Relaxed structures from a DFT study of these cases:
- the reaction O-H* + MoO2Cl2 → O-MoO2Cl* + HCl at a full inhibitor layer of (dimethylamino)trimethylsilane (bound by SiMe3(NMe2) + H* → SiC3H9* + C2H7N; 3.9 per nm²), less one molecule per cell, on amorphous Ta2O5 with 4.7 OH per nm²
- MoO2Cl2 adsorbed on a full inhibitor layer of (dimethylamino)trimethylsilane (bound by SiMe3(NMe2) + H* → SiC3H9* + C2H7N; 3.9 per nm²), less one molecule per cell, on amorphous Ta2O5 with 4.7 OH per nm²
- the reaction O-[C3H9Si]* + MoO2Cl2 → O-MoOCl2(O[C3H9Si])* at a full inhibitor layer of (dimethylamino)trimethylsilane (bound by SiMe3(NMe2) + H* → SiC3H9* + C2H7N; 3.9 per nm²), less one molecule per cell, on amorphous Ta2O5 with 4.7 OH per nm²
- the reaction O-[C3H9Si]* + MoO2Cl2 → O-MoOCl2(O[C3H9Si])* at a full inhibitor layer of (dimethylamino)trimethylsilane (bound by SiMe3(NMe2) + H* → SiC3H9* + C2H7N; 3.9 per nm²) on amorphous Ta2O5 with 4.7 OH per nm²
- MoO2Cl2 adsorbed on a full inhibitor layer of (dimethylamino)trimethylsilane (bound by SiMe3(NMe2) + H* → SiC3H9* + C2H7N; 3.9 per nm²) on amorphous Ta2O5 with 4.7 OH per nm²
- the reaction O-H* + MoO2Cl2 → O-MoO2Cl* + HCl at a full inhibitor layer of (dimethylamino)trimethylsilane (bound by SiMe3(NMe2) + H* → SiC3H9* + C2H7N; 3.9 per nm²) on amorphous Ta2O5 with 4.7 OH per nm²

They can include metastable forms and reference structures, such as a clean host or a free molecule. Learned potentials proposed many of the starting structures, and made any amorphous part.

A slab (C15Cl2H52MoO68Si5Ta24), relaxed in r2SCAN+rVV10 with the first 49 atoms held:
167
Lattice="11.1278 0 0 -0.443 11.4116 0 0 0 30" pbc="T T F"
H 3.724 9.519 6
H 2.882 7.387 6.176
O 2.842 9.295 6.318
O 2.924 6.495 6.567
H 0.595 9.244 6.573
H 1.854 0.684 7.546
O 0.745 9.534 7.479
H 6.773 5.905 7.679
O 9.882 7.999 7.74
O 7.698 6.181 7.752
O 4.599 10.291 7.785
O 2.536 0.328 8.125
O 4.84 5.154 8.054
Ta 2.679 9.712 8.248
Ta 3.183 6.081 8.387
O 7.596 0.341 8.471
O 9.711 10.951 8.577
H 5.228 4.593 8.747
O 1.61 5.16 8.701
O 10.525 2.332 8.774
O 10.202 5.142 8.752
Ta 9.133 6.652 8.841
O 3.209 7.957 8.753
Ta 5.841 0.005 9.033
O 1.934 2.64 8.963
Ta 10.502 9.309 9.037
O 4.866 1.625 9.154
Ta 9.224 1.087 9.33
Ta 0.371 3.85 9.551
O 7.918 2.576 9.663
O 1.227 9.525 9.707
Ta 3.028 1.444 9.814
O 8.508 8.423 9.819
O 3.427 10.754 9.916
O -0.254 7.551 10.129
O 3.652 5.793 10.381
O 8.093 5.995 10.474
O 5.946 4.169 10.618
O 5.814 10.594 10.649
Ta 7.89 4.029 10.814
O 9.86 3.814 10.904
O 9.649 0.663 11.041
O 5.704 8.032 10.97
O 10.435 9.963 11.014
O 1.763 1.004 11.234
O 3.557 2.826 11.165
O 1.224 3.877 11.188
Ta 7.494 7.897 11.373
O 2.809 8.551 11.393
Ta 4.319 4.605 11.546
Ta 0.81 8.417 11.554
Ta 4.372 9.525 11.616
Ta -0.186 11.401 12.2
O 1.237 6.771 12.424
O 7.712 9.418 12.439
O 3.79 11.239 12.519
O -0.048 2.023 12.59
O 7.996 3.481 12.581
Ta 1.944 2.739 12.72
O 10.208 8.099 12.735
O 0.993 9.977 12.728
O 2.897 4.64 12.924
O 5.355 5.497 12.898
Ta 10.012 3.579 13.002
O 9.909 5.427 12.967
O 7.659 6.822 12.998
O 4.812 9.035 13.368
O 3.603 2.364 13.691
O 9.731 11.107 13.677
O 1.697 0.893 13.76
O 0.759 3.936 13.806
Ta 3.569 0.467 14.099
Ta 1.743 5.839 14.058
Ta 9.633 6.991 14.071
Ta 8.227 10.15 14.139
O 6.796 11.354 14.219
Ta 6.454 5.96 14.329
O 2.908 7.305 14.411
O 9.392 3.275 14.805
O 0.116 6.577 14.943
O 8.592 8.441 14.921
O 2.958 10.174 15.035
O 8.289 5.717 15.166
Ta 4.014 8.604 15.177
O 6.268 4.284 15.284
O 5.546 7.198 15.271
H 0.034 10.008 15.279
O 5.008 0.801 15.453
O 2.405 5.025 15.649
Ta 7.984 3.842 15.95
Ta 6.689 0.314 16.082
H 1.992 1.946 16.08
O 5.626 9.711 16.058
H 10.759 1.502 16.166
O 8.202 10.763 16.159
O 7.453 2.056 16.292
C -0.173 9.777 16.326
H 10.78 8.705 16.417
H 3.698 2.302 16.481
H 6.105 9.151 16.683
C 2.665 2.401 16.813
H -0.11 3.915 16.801
H 0.754 9.993 16.862
O 3.508 8.244 16.987
Si 2.268 4.2 17.057
Si 9.594 10.781 17.107
C 10.556 1.146 17.18
H 7.953 7.51 17.158
H 9.786 1.783 17.615
C 0.495 4.397 17.574
H 0.214 5.45 17.603
H 6.32 6.963 17.584
H 2.558 1.849 17.75
O 8.241 4.465 17.707
H 0.334 1.268 17.773
H 4.528 4.714 17.773
O 6.581 0.137 18.007
C 7.318 7.171 17.98
H 0.833 7.73 18.049
H 3.44 6.033 18.148
H 1.956 10.895 18.129
H 3.714 11.021 18.142
C 3.541 4.951 18.181
H 0.252 3.936 18.532
Si 3.059 8.676 18.514
C 2.862 10.525 18.611
H 5.305 2.827 18.672
H 7.228 7.983 18.706
H 9.396 8.958 18.763
C 9.25 10.04 18.787
Si 7.989 5.669 18.851
C 1.452 7.83 18.944
H 8.392 2.563 19.138
H 10.314 6.543 19.144
H 8.234 10.238 19.13
H 3.491 4.61 19.216
H 4.222 1.606 19.326
H 1.605 6.832 19.36
Si 6.575 0.88 19.485
C 5.177 2.109 19.484
H 9.947 10.451 19.522
H 5.307 8.707 19.553
H 5.774 4.897 19.701
H 4.598 7.092 19.663
C 4.381 8.158 19.724
H 0.888 8.417 19.674
H 2.823 10.834 19.66
H 9.041 1.061 19.814
C 8.193 1.747 19.834
C 9.566 6.044 19.757
C 6.755 5.106 20.122
O 0.97 1.001 20.169
H 10.02 5.139 20.167
H 5.123 2.669 20.42
H 9.329 6.708 20.595
H 7.096 4.222 20.662
H 4.054 8.373 20.746
H 8.141 2.172 20.842
O 1.727 3.513 20.785
H 6.636 5.916 20.849
H 6.621 10.275 20.889
H 4.889 10.615 20.857
C 5.876 11.074 20.877
Mo 1.357 2.017 21.445
H 6.413 0.207 21.822
Cl 3.146 1.186 22.526
Cl 10.708 2.221 22.806

A slab (C15Cl2H52MoO68Si5Ta24), relaxed in r2SCAN+rVV10 with the first 49 atoms held:
167
Lattice="11.1278 0 0 -0.443 11.4116 0 0 0 30" pbc="T T F"
H 3.724 9.519 6
H 2.882 7.387 6.176
O 2.842 9.295 6.318
O 2.924 6.495 6.567
H 0.595 9.244 6.573
H 1.854 0.684 7.546
O 0.745 9.534 7.479
H 6.773 5.905 7.679
O 9.882 7.999 7.74
O 7.698 6.181 7.752
O 4.599 10.291 7.785
O 2.536 0.328 8.125
O 4.84 5.154 8.054
Ta 2.679 9.712 8.248
Ta 3.183 6.081 8.387
O 7.596 0.341 8.471
O 9.711 10.951 8.577
H 5.228 4.593 8.747
O 1.61 5.16 8.701
O 10.525 2.332 8.774
O 10.202 5.142 8.752
Ta 9.133 6.652 8.841
O 3.209 7.957 8.753
Ta 5.841 0.005 9.033
O 1.934 2.64 8.963
Ta 10.502 9.309 9.037
O 4.866 1.625 9.154
Ta 9.224 1.087 9.33
Ta 0.371 3.85 9.551
O 7.918 2.576 9.663
O 1.227 9.525 9.707
Ta 3.028 1.444 9.814
O 8.508 8.423 9.819
O 3.427 10.754 9.916
O -0.254 7.551 10.129
O 3.652 5.793 10.381
O 8.093 5.995 10.474
O 5.946 4.169 10.618
O 5.814 10.594 10.649
Ta 7.89 4.029 10.814
O 9.86 3.814 10.904
O 9.649 0.663 11.041
O 5.704 8.032 10.97
O 10.435 9.963 11.014
O 1.763 1.004 11.234
O 3.557 2.826 11.165
O 1.224 3.877 11.188
Ta 7.494 7.897 11.373
O 2.809 8.551 11.393
Ta 4.319 4.604 11.545
Ta 0.809 8.419 11.553
Ta 4.371 9.525 11.616
Ta -0.186 11.401 12.2
O 1.241 6.772 12.423
O 7.714 9.418 12.441
O 3.792 11.24 12.519
O -0.048 2.022 12.588
O 7.997 3.481 12.581
Ta 1.945 2.74 12.721
O 10.212 8.101 12.737
O 0.996 9.98 12.725
O 2.897 4.642 12.923
O 5.357 5.494 12.9
Ta 10.015 3.58 12.998
O 9.91 5.429 12.963
O 7.659 6.822 12.999
O 4.808 9.034 13.369
O 3.608 2.366 13.689
O 9.734 11.104 13.679
O 1.702 0.896 13.76
O 0.76 3.936 13.804
Ta 3.575 0.47 14.1
Ta 1.742 5.841 14.056
Ta 9.633 6.989 14.071
Ta 8.229 10.15 14.141
O 6.804 11.358 14.224
Ta 6.454 5.959 14.331
O 2.902 7.311 14.417
O 9.396 3.275 14.802
O 0.115 6.574 14.945
O 8.592 8.44 14.924
O 2.96 10.177 15.035
O 8.291 5.717 15.164
Ta 4.014 8.607 15.18
O 6.271 4.285 15.291
O 5.543 7.196 15.274
H 0.053 10.023 15.28
O 5.02 0.8 15.448
O 2.408 5.018 15.64
Ta 7.992 3.841 15.948
Ta 6.695 0.314 16.09
H 2.01 1.948 16.076
O 5.633 9.708 16.056
H 10.778 1.504 16.153
O 8.209 10.762 16.167
O 7.456 2.058 16.297
C -0.164 9.779 16.321
H 3.727 2.299 16.433
H 10.782 8.707 16.396
H 6.118 9.144 16.673
C 2.703 2.395 16.794
H -0.06 3.893 16.926
H 0.759 9.98 16.868
O 3.506 8.251 16.993
Si 2.328 4.195 17.051
Si 9.608 10.788 17.104
C 10.575 1.151 17.168
H 7.999 7.503 17.156
H 9.808 1.792 17.604
C 0.581 4.408 17.646
H 0.298 5.46 17.644
H 6.362 6.969 17.578
H 2.62 1.839 17.731
O 8.281 4.465 17.7
H 4.625 4.64 17.686
H 0.353 1.273 17.762
O 6.569 0.144 18.014
H 3.611 6.028 18.019
C 7.36 7.169 17.977
C 3.661 4.945 18.106
H 1.958 10.866 18.131
H 0.774 7.851 18.18
H 3.708 11.025 18.215
Si 3.079 8.665 18.53
H 0.378 3.984 18.631
C 2.849 10.509 18.647
H 5.224 2.782 18.737
H 7.275 7.983 18.701
Si 8.022 5.664 18.848
H 9.437 8.976 18.776
C 9.288 10.057 18.794
C 1.501 7.787 18.991
H 8.363 2.573 19.134
H 3.632 4.662 19.159
H 10.36 6.502 19.169
H 1.673 6.732 19.209
H 8.281 10.256 19.16
Si 6.582 0.864 19.504
H 4.21 1.545 19.469
H 5.348 8.69 19.526
H 9.999 10.474 19.515
C 5.162 2.07 19.56
H 4.633 7.08 19.649
H 5.821 4.835 19.676
C 4.423 8.147 19.715
H 2.764 10.809 19.696
H 9.051 1.074 19.769
C 8.195 1.747 19.825
C 9.588 6.032 19.772
H 1.052 8.24 19.88
O 1.26 1.604 20.002
C 6.785 5.091 20.11
H 10.008 5.124 20.21
H 5.161 2.637 20.494
H 9.346 6.713 20.594
H 7.15 4.233 20.676
H 4.119 8.365 20.744
H 8.175 2.155 20.84
H 6.623 5.912 20.815
H 6.649 10.235 20.871
H 4.919 10.585 20.87
C 5.909 11.038 20.881
Cl 1.791 4.428 21.473
Mo 1.423 2.211 21.556
H 6.463 0.158 21.832
O -0.035 1.932 22.335
Cl 3.058 1.084 22.614

A slab (C15H52O66Si5Ta24), relaxed in r2SCAN+rVV10 with the first 49 atoms held:
162
Lattice="11.1278 0 0 -0.443 11.4116 0 0 0 30" pbc="T T F"
H 3.724 9.519 6
H 2.882 7.387 6.176
O 2.842 9.295 6.318
O 2.924 6.495 6.567
H 0.595 9.244 6.573
H 1.854 0.684 7.546
O 0.745 9.534 7.479
H 6.773 5.905 7.679
O 9.882 7.999 7.74
O 7.698 6.181 7.752
O 4.599 10.291 7.785
O 2.536 0.328 8.125
O 4.84 5.154 8.054
Ta 2.679 9.712 8.248
Ta 3.183 6.081 8.387
O 7.596 0.341 8.471
O 9.711 10.951 8.577
H 5.228 4.593 8.747
O 1.61 5.16 8.701
O 10.525 2.332 8.774
O 10.202 5.142 8.752
Ta 9.133 6.652 8.841
O 3.209 7.957 8.753
Ta 5.841 0.005 9.033
O 1.934 2.64 8.963
Ta 10.502 9.309 9.037
O 4.866 1.625 9.154
Ta 9.224 1.087 9.33
Ta 0.371 3.85 9.551
O 7.918 2.576 9.663
O 1.227 9.525 9.707
Ta 3.028 1.444 9.814
O 8.508 8.423 9.819
O 3.427 10.754 9.916
O -0.254 7.551 10.129
O 3.652 5.793 10.381
O 8.093 5.995 10.474
O 5.946 4.169 10.618
O 5.814 10.594 10.649
Ta 7.89 4.029 10.814
O 9.86 3.814 10.904
O 9.649 0.663 11.041
O 5.704 8.032 10.97
O 10.435 9.963 11.014
O 1.763 1.004 11.234
O 3.557 2.826 11.165
O 1.224 3.877 11.188
Ta 7.494 7.897 11.373
O 2.809 8.551 11.393
Ta 4.318 4.604 11.544
Ta 0.809 8.417 11.554
Ta 4.372 9.525 11.614
Ta -0.187 11.401 12.2
O 1.237 6.771 12.427
O 7.713 9.418 12.439
O 3.788 11.237 12.52
O -0.048 2.023 12.589
O 7.996 3.484 12.583
Ta 1.943 2.738 12.72
O 10.208 8.099 12.734
O 0.993 9.977 12.727
O 2.899 4.64 12.929
O 5.357 5.498 12.892
Ta 10.011 3.578 13.007
O 9.914 5.425 12.971
O 7.664 6.821 12.996
O 4.817 9.038 13.365
O 3.603 2.36 13.686
O 9.733 11.104 13.679
O 1.695 0.89 13.76
O 0.762 3.934 13.811
Ta 3.568 0.464 14.1
Ta 1.744 5.839 14.059
Ta 9.633 6.992 14.072
Ta 8.226 10.151 14.139
O 6.794 11.353 14.218
Ta 6.458 5.957 14.321
O 2.914 7.301 14.402
O 9.391 3.272 14.809
O 0.115 6.583 14.946
O 8.59 8.442 14.922
O 2.958 10.168 15.035
O 8.29 5.716 15.166
Ta 4.02 8.601 15.171
O 6.267 4.28 15.277
O 5.553 7.199 15.257
H 0.048 10.041 15.321
O 5.005 0.8 15.454
O 2.39 5.046 15.671
H 1.982 1.945 16.043
Ta 7.978 3.843 15.951
Ta 6.687 0.315 16.082
O 5.625 9.712 16.057
O 8.203 10.772 16.157
H 10.819 1.484 16.261
O 7.45 2.057 16.292
H 3.683 2.345 16.423
H 10.748 8.696 16.393
C -0.189 9.768 16.351
H 6.086 9.157 16.702
C 2.654 2.404 16.775
H 10.97 3.89 16.761
H 0.719 9.946 16.928
O 3.531 8.22 16.981
Si 2.219 4.189 17.055
H 7.843 7.512 17.128
Si 9.573 10.761 17.131
C 10.559 1.117 17.258
C 0.436 4.36 17.55
H 0.148 5.409 17.599
H 6.224 6.942 17.583
H 2.582 1.833 17.702
H 9.781 1.763 17.662
O 8.208 4.475 17.708
H 2.142 10.904 17.795
H 0.313 1.217 17.895
H 4.439 4.757 17.871
H 0.867 7.65 17.941
O 6.592 0.133 18.005
C 7.225 7.168 17.962
C 3.43 4.915 18.262
H 3.275 5.989 18.315
H 3.828 10.992 18.26
H 0.184 3.876 18.495
Si 3.037 8.682 18.485
C 2.871 10.536 18.517
H 5.343 2.841 18.636
H 7.133 7.983 18.684
H 9.322 8.911 18.745
Si 7.942 5.691 18.837
C 9.189 9.993 18.791
C 1.403 7.859 18.868
H 10.254 6.605 19.058
H 8.171 10.198 19.119
H 8.402 2.554 19.159
H 4.23 1.643 19.285
H 3.374 4.491 19.266
C 5.192 2.129 19.45
H 1.529 6.917 19.404
Si 6.572 0.885 19.481
H 0.772 8.508 19.481
H 2.574 10.889 19.51
H 5.248 8.696 19.604
H 9.875 10.375 19.553
H 5.75 4.906 19.729
C 9.526 6.119 19.704
H 4.509 7.096 19.714
H 9.036 1.046 19.834
C 8.193 1.736 19.849
C 4.307 8.166 19.752
C 6.738 5.12 20.133
H 9.999 5.235 20.138
H 5.133 2.693 20.383
H 9.295 6.809 20.52
H 7.093 4.238 20.666
H 3.949 8.404 20.758
H 4.827 10.65 20.824
H 8.137 2.157 20.858
H 6.628 5.93 20.862
H 6.549 10.269 20.9
C 5.824 11.085 20.868
H 6.349 0.217 21.814

A slab (C15ClH51MoO68Si5Ta24), relaxed in r2SCAN+rVV10 with the first 49 atoms held:
165
Lattice="11.1278 0 0 -0.443 11.4116 0 0 0 30" pbc="T T F"
H 3.724 9.519 6
H 2.882 7.387 6.176
O 2.842 9.295 6.318
O 2.924 6.495 6.567
H 0.595 9.244 6.573
H 1.854 0.684 7.546
O 0.745 9.534 7.479
H 6.773 5.905 7.679
O 9.882 7.999 7.74
O 7.698 6.181 7.752
O 4.599 10.291 7.785
O 2.536 0.328 8.125
O 4.84 5.154 8.054
Ta 2.679 9.712 8.248
Ta 3.183 6.081 8.387
O 7.596 0.341 8.471
O 9.711 10.951 8.577
H 5.228 4.593 8.747
O 1.61 5.16 8.701
O 10.525 2.332 8.774
O 10.202 5.142 8.752
Ta 9.133 6.652 8.841
O 3.209 7.957 8.753
Ta 5.841 0.005 9.033
O 1.934 2.64 8.963
Ta 10.502 9.309 9.037
O 4.866 1.625 9.154
Ta 9.224 1.087 9.33
Ta 0.371 3.85 9.551
O 7.918 2.576 9.663
O 1.227 9.525 9.707
Ta 3.028 1.444 9.814
O 8.508 8.423 9.819
O 3.427 10.754 9.916
O -0.254 7.551 10.129
O 3.652 5.793 10.381
O 8.093 5.995 10.474
O 5.946 4.169 10.618
O 5.814 10.594 10.649
Ta 7.89 4.029 10.814
O 9.86 3.814 10.904
O 9.649 0.663 11.041
O 5.704 8.032 10.97
O 10.435 9.963 11.014
O 1.763 1.004 11.234
O 3.557 2.826 11.165
O 1.224 3.877 11.188
Ta 7.494 7.897 11.373
O 2.809 8.551 11.393
Ta 4.362 9.525 11.55
Ta 4.329 4.619 11.559
Ta 0.784 8.387 11.581
Ta -0.224 11.392 12.22
O 1.276 6.774 12.47
O 7.702 9.396 12.474
O 3.814 11.173 12.512
O -0.044 2.022 12.555
O 7.986 3.432 12.563
Ta 1.934 2.729 12.702
O 10.191 8.025 12.702
O 0.947 9.955 12.754
O 9.857 5.387 12.935
O 5.337 5.562 12.894
Ta 9.997 3.553 13
O 2.908 4.609 12.959
O 7.628 6.826 13.017
O 4.875 8.968 13.332
O 9.593 11.157 13.617
O 3.598 2.31 13.665
O 1.658 0.885 13.754
O 0.753 3.921 13.807
Ta 3.525 0.428 14.064
Ta 1.753 5.794 14.111
Ta 9.582 6.944 14.062
Ta 8.147 10.156 14.199
O 6.573 11.138 14.313
Ta 6.433 5.95 14.378
O 2.908 7.284 14.468
O 9.365 3.16 14.782
O 0.066 6.458 14.88
O 8.669 8.472 14.913
O 2.862 10.071 14.919
Ta 4.069 8.647 15.012
O 6.225 4.23 15.153
O 8.249 5.658 15.153
O 5.492 7.133 15.428
O 4.806 0.707 15.504
H 11.092 0.687 15.613
H -0.135 10.376 15.552
O 2.377 5.085 15.771
H 1.056 8.697 15.801
Ta 7.901 3.645 15.878
H 1.392 2.228 16.032
O 7.27 1.916 16.145
Ta 6.454 0.116 16.222
H 4.49 2.931 16.162
C -0.343 11.206 16.222
O 5.388 9.612 16.251
O 8.018 10.765 16.265
H 0.236 3.312 16.771
H 0.91 7.285 16.828
C 0.864 8.37 16.821
H 0.538 11.361 16.838
C 1.211 2.842 16.916
H 2.502 11.271 17.009
C 4.195 3.289 17.144
Si 2.544 4.119 17.105
O 3.513 8.224 17.073
H -0.139 8.666 17.092
Si 9.309 11.039 17.314
H 9.774 6.682 17.432
H 9.803 2.076 17.477
H 4.961 3.969 17.52
Cl 7.575 7.885 17.543
O 8.313 4.149 17.623
H -0.115 5.466 17.678
H 1.152 2.177 17.781
H 4.143 2.424 17.814
Mo 5.338 7.994 17.845
Si 2.217 8.958 17.908
C 2.547 10.78 17.975
O 6.245 0.263 18.121
C 9.528 1.263 18.143
C 10.239 6.047 18.182
O 5.096 6.385 18.307
H 3.547 10.934 18.372
H 8.528 1.453 18.519
H 1.959 6.085 18.504
H 9.8 8.822 18.502
C 2.318 5.077 18.693
C 9.556 9.851 18.736
H 1.845 11.267 18.657
H 10.729 6.684 18.92
H 10.216 1.3 18.99
Si 9.02 4.9 18.96
H 7.008 2.97 19.092
H 3.268 5.164 19.22
O 5.193 8.9 19.26
H 10.388 10.272 19.315
H 1.596 4.594 19.356
H 8.683 9.836 19.386
H 10.833 3.279 19.566
H 6.735 5.67 19.591
Si 6.17 0.708 19.735
C 2.112 8.351 19.676
H 5.392 3.064 19.768
C 6.355 2.559 19.86
H 1.195 7.789 19.856
C 7.727 5.692 20.039
H 2.948 7.711 19.962
C 9.974 3.734 20.056
H 3.711 0.854 20.218
H 7.977 6.737 20.236
H 2.112 9.209 20.352
H 8.511 0.174 20.49
H 9.358 2.948 20.496
C 4.569 0.308 20.609
H 3.897 10.655 20.633
H 6.978 10.197 20.68
C 7.053 11.283 20.744
H 6.771 2.818 20.837
H 10.35 4.355 20.877
H 7.674 5.17 20.997
H 4.722 0.64 21.641
H 7.325 0.148 21.789

A slab (C15H52O66Si5Ta24), relaxed in r2SCAN+rVV10 with the first 49 atoms held:
162
Lattice="11.1278 0 0 -0.443 11.4116 0 0 0 30" pbc="T T F"
H 3.724 9.519 6
H 2.882 7.387 6.176
O 2.842 9.295 6.318
O 2.924 6.495 6.567
H 0.595 9.244 6.573
H 1.854 0.684 7.546
O 0.745 9.534 7.479
H 6.773 5.905 7.679
O 9.882 7.999 7.74
O 7.698 6.181 7.752
O 4.599 10.291 7.785
O 2.536 0.328 8.125
O 4.84 5.154 8.054
Ta 2.679 9.712 8.248
Ta 3.183 6.081 8.387
O 7.596 0.341 8.471
O 9.711 10.951 8.577
H 5.228 4.593 8.747
O 1.61 5.16 8.701
O 10.525 2.332 8.774
O 10.202 5.142 8.752
Ta 9.133 6.652 8.841
O 3.209 7.957 8.753
Ta 5.841 0.005 9.033
O 1.934 2.64 8.963
Ta 10.502 9.309 9.037
O 4.866 1.625 9.154
Ta 9.224 1.087 9.33
Ta 0.371 3.85 9.551
O 7.918 2.576 9.663
O 1.227 9.525 9.707
Ta 3.028 1.444 9.814
O 8.508 8.423 9.819
O 3.427 10.754 9.916
O -0.254 7.551 10.129
O 3.652 5.793 10.381
O 8.093 5.995 10.474
O 5.946 4.169 10.618
O 5.814 10.594 10.649
Ta 7.89 4.029 10.814
O 9.86 3.814 10.904
O 9.649 0.663 11.041
O 5.704 8.032 10.97
O 10.435 9.963 11.014
O 1.763 1.004 11.234
O 3.557 2.826 11.165
O 1.224 3.877 11.188
Ta 7.494 7.897 11.373
O 2.809 8.551 11.393
Ta 4.319 4.604 11.544
Ta 0.809 8.417 11.554
Ta 4.373 9.524 11.614
Ta -0.188 11.4 12.201
O 1.238 6.77 12.425
O 7.712 9.417 12.443
O 3.788 11.236 12.52
O -0.049 2.023 12.588
O 7.995 3.485 12.584
Ta 1.943 2.738 12.719
O 10.208 8.098 12.733
O 0.992 9.977 12.728
O 2.898 4.639 12.926
O 5.358 5.498 12.892
Ta 10.01 3.578 13.007
O 9.915 5.425 12.973
O 7.666 6.82 12.996
O 4.817 9.036 13.365
O 3.6 2.357 13.688
O 9.728 11.105 13.678
O 1.692 0.889 13.761
O 0.761 3.934 13.809
Ta 3.565 0.46 14.099
Ta 1.742 5.839 14.057
Ta 9.634 6.993 14.073
Ta 8.223 10.153 14.143
O 6.786 11.35 14.222
Ta 6.46 5.956 14.321
O 2.916 7.298 14.402
O 9.393 3.273 14.81
O 0.118 6.586 14.946
O 8.596 8.446 14.926
O 2.957 10.162 15.034
O 8.291 5.717 15.166
Ta 4.022 8.597 15.17
O 6.267 4.282 15.279
O 5.559 7.202 15.255
H 0.105 10.165 15.358
O 4.998 0.802 15.454
O 2.391 5.032 15.661
Ta 7.978 3.842 15.952
Ta 6.679 0.316 16.085
H 1.948 1.935 16.067
O 5.622 9.712 16.063
O 8.197 10.778 16.161
H 10.78 1.531 16.305
O 7.445 2.058 16.288
H 10.761 8.759 16.327
H 3.658 2.302 16.443
C -0.175 9.831 16.358
H 6.081 9.158 16.709
C 2.629 2.391 16.792
H -0.151 3.907 16.815
O 3.539 8.205 16.981
H 0.704 9.971 16.989
Si 2.235 4.188 17.054
H 7.829 7.502 17.137
Si 9.563 10.785 17.141
C 10.518 1.148 17.295
C 0.464 4.391 17.579
H 0.188 5.445 17.604
H 6.212 6.928 17.595
H 2.544 1.837 17.729
H 9.727 1.777 17.701
O 8.213 4.469 17.71
H 2.249 10.888 17.706
H 4.488 4.653 17.829
H 0.266 1.253 17.939
H 0.808 7.718 17.927
O 6.578 0.146 18.009
C 7.213 7.155 17.971
C 3.496 4.907 18.213
H 3.419 5.99 18.189
H 3.862 10.948 18.377
H 0.224 3.937 18.542
Si 3.026 8.653 18.483
C 2.874 10.507 18.514
H 5.259 2.793 18.707
H 7.122 7.969 18.695
H 9.307 8.904 18.717
Si 7.936 5.679 18.844
C 1.393 7.824 18.842
C 9.189 9.987 18.787
H 10.251 6.582 19.071
H 8.179 10.197 19.137
H 8.359 2.561 19.205
H 3.42 4.556 19.244
H 1.531 6.829 19.269
H 4.194 1.578 19.405
Si 6.557 0.859 19.504
C 5.155 2.079 19.526
H 9.893 10.344 19.545
H 2.464 10.862 19.465
H 0.804 8.411 19.552
H 5.226 8.615 19.63
H 5.755 4.851 19.722
C 9.514 6.11 19.717
H 4.431 7.045 19.764
C 4.265 8.122 19.773
H 9.019 1.051 19.852
C 8.165 1.728 19.882
C 6.731 5.099 20.134
H 9.977 5.23 20.168
H 5.13 2.643 20.46
H 9.281 6.813 20.523
H 7.103 4.237 20.689
H 6.59 5.919 20.845
H 3.902 8.393 20.769
H 4.842 10.582 20.821
H 8.104 2.129 20.898
H 6.567 10.203 20.854
C 5.84 11.019 20.86
H 6.381 0.122 21.82
